Relaxed structures from a DFT study of TiH(NH2) adsorbed on N/Ti-terminated TiN(100)

They can include metastable forms and reference structures, such as a clean host or a free molecule. Learned potentials proposed many of the starting structures, and made any amorphous part.

A slab (H3N49Ti49), relaxed in rev-vdW-DF2 with the first 48 atoms held:
101
Lattice="10.7848 0 0 -4.148 9.9552 0 0 0 22.5" pbc="T T F"
N 0.01 0 6
Ti 2.084 0.415 6
N 4.158 0.83 6
Ti 6.232 1.244 6
N 8.306 1.659 6
Ti -0.405 2.074 6
N 1.669 2.489 6
Ti 3.743 2.904 6
N 5.817 3.318 6
Ti 7.891 3.733 6
N -0.82 4.148 6
Ti 1.254 4.563 6
N 3.328 4.978 6
Ti 5.402 5.392 6
N 7.476 5.807 6
Ti -1.234 6.222 6
N 0.84 6.637 6
Ti 2.914 7.052 6
N 4.988 7.466 6
Ti 7.062 7.881 6
N -1.649 8.296 6
Ti 0.425 8.711 6
N 2.499 9.126 6
Ti 4.573 9.54 6
Ti 0.01 0 8.115
N 2.084 0.415 8.115
Ti 4.158 0.83 8.115
N 6.232 1.244 8.115
Ti 8.306 1.659 8.115
N -0.405 2.074 8.115
Ti 1.669 2.489 8.115
N 3.743 2.904 8.115
Ti 5.817 3.318 8.115
N 7.891 3.733 8.115
Ti -0.82 4.148 8.115
N 1.254 4.563 8.115
Ti 3.328 4.978 8.115
N 5.402 5.392 8.115
Ti 7.476 5.807 8.115
N -1.234 6.222 8.115
Ti 0.84 6.637 8.115
N 2.914 7.052 8.115
Ti 4.988 7.466 8.115
N 7.062 7.881 8.115
Ti -1.649 8.296 8.115
N 0.425 8.711 8.115
Ti 2.499 9.126 8.115
N 4.573 9.54 8.115
Ti 2.083 0.404 10.219
N 4.159 0.828 10.24
Ti 6.232 1.245 10.21
N 8.305 1.66 10.239
Ti -0.405 2.084 10.219
N 1.67 2.492 10.241
Ti 3.739 2.907 10.21
N 5.817 3.318 10.239
Ti 7.899 3.758 10.232
N -0.82 4.15 10.25
Ti 1.232 4.585 10.234
N 3.328 4.978 10.241
Ti 5.423 5.398 10.224
N 7.48 5.809 10.242
Ti 2.889 7.044 10.226
N 4.986 7.466 10.241
Ti 7.085 7.86 10.234
N -1.649 8.294 10.249
Ti 0.416 8.685 10.231
N 2.498 9.126 10.239
Ti 4.578 9.537 10.208
N -4.139 9.952 10.24
Ti -1.232 6.222 10.312
N 0.838 6.635 10.25
Ti 10.778 0.003 12.23
Ti 4.172 0.844 12.229
Ti 8.292 1.647 12.229
Ti 1.686 2.483 12.231
Ti 5.815 3.3 12.231
Ti 3.343 4.964 12.226
Ti 4.973 7.482 12.229
Ti 2.502 9.142 12.226
Ti -0.801 4.058 12.3
Ti 7.38 5.789 12.343
Ti -1.662 8.386 12.299
N 2.083 0.427 12.394
N 6.232 1.244 12.383
N -0.405 2.061 12.394
N 3.745 2.901 12.381
N 7.877 3.702 12.361
N 1.273 4.543 12.372
N 5.383 5.386 12.387
N -1.242 6.221 12.353
Ti 0.919 6.652 12.369
N 2.935 7.058 12.379
N 7.038 7.903 12.361
N 0.436 8.738 12.37
N 4.57 9.542 12.38
Ti -1.274 6.213 14.215
H 7.663 5.849 14.284
N 0.684 6.618 14.61
H 1.288 5.898 15.019
H 0.954 7.523 15.008

A slab (H3N49Ti49, net moment 1.2 μB), relaxed in rev-vdW-DF2 with the first 48 atoms held:
101
Lattice="10.7848 0 0 -4.148 9.9552 0 0 0 22.5" pbc="T T F"
N 0.01 0 6
Ti 2.084 0.415 6
N 4.158 0.83 6
Ti 6.232 1.244 6
N 8.306 1.659 6
Ti -0.405 2.074 6
N 1.669 2.489 6
Ti 3.743 2.904 6
N 5.817 3.318 6
Ti 7.891 3.733 6
N -0.82 4.148 6
Ti 1.254 4.563 6
N 3.328 4.978 6
Ti 5.402 5.392 6
N 7.476 5.807 6
Ti -1.234 6.222 6
N 0.84 6.637 6
Ti 2.914 7.052 6
N 4.988 7.466 6
Ti 7.062 7.881 6
N -1.649 8.296 6
Ti 0.425 8.711 6
N 2.499 9.126 6
Ti 4.573 9.54 6
Ti 0.01 0 8.115
N 2.084 0.415 8.115
Ti 4.158 0.83 8.115
N 6.232 1.244 8.115
Ti 8.306 1.659 8.115
N -0.405 2.074 8.115
Ti 1.669 2.489 8.115
N 3.743 2.904 8.115
Ti 5.817 3.318 8.115
N 7.891 3.733 8.115
Ti -0.82 4.148 8.115
N 1.254 4.563 8.115
Ti 3.328 4.978 8.115
N 5.402 5.392 8.115
Ti 7.476 5.807 8.115
N -1.234 6.222 8.115
Ti 0.84 6.637 8.115
N 2.914 7.052 8.115
Ti 4.988 7.466 8.115
N 7.062 7.881 8.115
Ti -1.649 8.296 8.115
N 0.425 8.711 8.115
Ti 2.499 9.126 8.115
N 4.573 9.54 8.115
N 0.01 -0.001 10.238
Ti 2.083 0.394 10.222
N 4.158 0.827 10.242
Ti 6.233 1.247 10.207
N 8.305 1.656 10.236
Ti -0.407 2.074 10.215
N 1.669 2.491 10.243
Ti 3.741 2.908 10.21
N 5.814 3.316 10.234
Ti 7.893 3.735 10.215
Ti 1.239 4.59 10.231
N 3.326 4.977 10.237
Ti 5.406 5.389 10.211
N 0.838 6.636 10.246
Ti 2.885 7.041 10.225
N 4.987 7.466 10.239
Ti 7.093 7.881 10.23
N -1.647 8.293 10.245
Ti 0.405 8.68 10.241
N 2.497 9.126 10.24
Ti 4.581 9.543 10.207
N -0.821 4.153 10.262
N 7.481 5.809 10.253
Ti -1.22 6.239 10.345
Ti 10.773 0.006 12.231
Ti 4.173 0.843 12.23
Ti 8.291 1.65 12.229
Ti 1.68 2.485 12.229
Ti 5.813 3.3 12.226
Ti 3.346 4.961 12.223
Ti 4.981 7.477 12.224
Ti 2.507 9.145 12.224
Ti -0.83 4.069 12.282
Ti 7.398 5.766 12.265
Ti -1.678 8.385 12.331
N 2.077 0.437 12.383
N 6.231 1.243 12.382
N -0.411 2.071 12.388
N 3.742 2.901 12.382
N 7.875 3.714 12.369
N 1.265 4.544 12.372
N 5.397 5.385 12.384
N -1.244 6.234 12.42
Ti 0.931 6.644 12.352
N 2.946 7.058 12.371
N 7.032 7.884 12.364
N 0.449 8.74 12.374
N 4.571 9.54 12.38
Ti -1.111 6.457 14.321
H -1.772 8.14 14.276
N 0.858 6.464 14.61
H 1.391 5.623 14.859
H 1.29 7.271 15.072
